Relaxed point defects in Ba3Y2Zr2Si16N28 (P3m1)

Each is one defect in a periodic cell, named by the atoms that it adds and removes. Nearby atoms may have rearranged, and its site needn't be the most stable one. Unless it was free, the lattice is the bulk crystal's, which may come from another functional.

One interstitial He atom (Ba9HeN84Si48Y6Zr6), relaxed in r2SCAN with the lattice free:
154
Lattice="-8.9755 -5.182 0 8.9755 -5.182 0 0 -0.0001 19.5277" pbc="T T T"
N -2.989 -5.192 0.217
N 2.994 -5.192 0.217
N 0.002 -0.01 0.217
Y -5.981 -3.465 1.362
Y 0.003 -3.465 1.363
Y 5.986 -3.465 1.363
Si -2.989 -5.192 2.14
Si 2.994 -5.192 2.14
Si 0.002 -0.01 2.14
Ba 0.003 -6.92 2.616
Ba -2.989 -1.738 2.616
Ba 2.994 -1.738 2.616
N -2.989 -6.786 2.727
N 2.994 -6.786 2.726
N -7.593 -4.395 2.726
N -4.369 -4.395 2.726
N -1.609 -4.395 2.727
N 1.614 -4.395 2.727
N 4.375 -4.395 2.727
N 7.598 -4.395 2.727
N 0.003 -1.604 2.727
Si -2.989 -6.996 4.439
Si 2.994 -6.996 4.438
Si -7.411 -4.291 4.438
Si -4.551 -4.291 4.438
Si -1.428 -4.291 4.439
Si 1.432 -4.291 4.439
Si 4.556 -4.291 4.439
Si 7.416 -4.291 4.439
Si 0.003 -1.814 4.439
N -1.548 -7.815 4.924
N 1.553 -7.815 4.923
N -5.981 -5.13 4.923
N 0.002 -5.129 4.924
N 5.986 -5.129 4.924
N -4.54 -2.633 4.923
N -1.438 -2.633 4.924
N 1.443 -2.633 4.924
N 4.545 -2.633 4.924
N -2.989 -5.192 5.129
N 2.994 -5.192 5.13
N 0.002 -0.01 5.129
Zr 0.001 -6.919 6.286
Zr -2.987 -1.737 6.286
Zr 2.994 -1.739 6.287
Si -2.989 -5.192 6.954
Si 2.994 -5.192 6.954
Si 0.002 -0.01 6.954
He -5.981 -3.466 7.429
N 0.002 -8.747 7.502
N -4.397 -6.007 7.502
N -1.58 -6.005 7.502
N 1.585 -6.005 7.502
N 4.404 -6.005 7.502
N -2.988 -3.565 7.502
N 2.994 -3.565 7.502
N -1.407 -0.823 7.502
N 1.41 -0.825 7.502
Si 0.002 -8.576 9.176
Si -4.546 -6.092 9.176
Si -1.433 -6.091 9.176
Si 1.437 -6.091 9.176
Si 4.552 -6.091 9.176
Si -2.989 -3.394 9.176
Si 2.994 -3.395 9.176
Si -1.554 -0.909 9.176
Si 1.559 -0.91 9.176
N -1.387 -7.721 9.795
N 1.39 -7.721 9.797
N -5.981 -5.316 9.796
N 0.002 -5.315 9.796
N 5.987 -5.315 9.796
N -4.377 -2.539 9.797
N -1.599 -2.539 9.795
N 1.605 -2.54 9.796
N 4.383 -2.54 9.796
N -2.989 -5.192 9.896
N 2.994 -5.192 9.896
N 0.002 -0.01 9.896
Zr -5.981 -3.465 10.888
Zr 0.003 -3.465 10.886
Zr 5.986 -3.465 10.886
Si -2.989 -5.192 11.733
Si 2.994 -5.193 11.734
Si 0.003 -0.01 11.733
Ba 0.002 -6.919 12.247
Ba -2.989 -1.737 12.247
Ba 2.994 -1.738 12.247
N -2.989 -6.813 12.296
N 2.994 -6.813 12.296
N -7.569 -4.382 12.296
N -4.393 -4.382 12.296
N -1.586 -4.382 12.296
N 1.591 -4.382 12.296
N 4.398 -4.382 12.296
N 7.575 -4.382 12.296
N 0.003 -1.631 12.296
Si -2.989 -7.001 14.016
Si 2.994 -7 14.016
Si -7.407 -4.288 14.016
Si -4.555 -4.288 14.016
Si -1.423 -4.288 14.016
Si 1.428 -4.288 14.016
Si 4.56 -4.288 14.016
Si 7.412 -4.288 14.016
Si 0.003 -1.819 14.016
N -1.595 -7.842 14.532
N 1.6 -7.842 14.532
N -5.981 -5.075 14.532
N 0.002 -5.074 14.532
N 5.986 -5.074 14.532
N -4.587 -2.66 14.532
N -1.391 -2.66 14.532
N 1.397 -2.66 14.532
N 4.592 -2.66 14.532
N -2.989 -5.192 14.752
N 2.994 -5.193 14.752
N 0.003 -0.01 14.752
Y 0.002 -6.92 15.925
Y -2.989 -1.738 15.925
Y 2.994 -1.738 15.925
Si -2.989 -5.192 16.683
Si 2.994 -5.192 16.683
Si 0.003 -0.01 16.683
Ba -5.981 -3.465 17.192
Ba 0.003 -3.465 17.193
Ba 5.986 -3.465 17.193
N 0.003 -8.787 17.276
N -4.364 -5.986 17.276
N -1.615 -5.986 17.276
N 1.62 -5.986 17.276
N 4.369 -5.986 17.276
N -2.989 -3.605 17.276
N 2.994 -3.605 17.276
N -1.372 -0.804 17.276
N 1.377 -0.804 17.276
Si 0.002 -8.577 18.984
Si -4.546 -6.091 18.984
Si -1.433 -6.091 18.984
Si 1.438 -6.091 18.984
Si 4.551 -6.091 18.984
Si -2.989 -3.395 18.984
Si 2.994 -3.395 18.985
Si -1.554 -0.909 18.984
Si 1.559 -0.909 18.984
N -1.395 -7.726 19.486
N 1.399 -7.726 19.486
N -5.981 -5.307 19.486
N 0.002 -5.307 19.487
N 5.986 -5.307 19.487
N -4.386 -2.544 19.486
N -1.592 -2.544 19.486
N 1.597 -2.544 19.487
N 4.391 -2.544 19.487
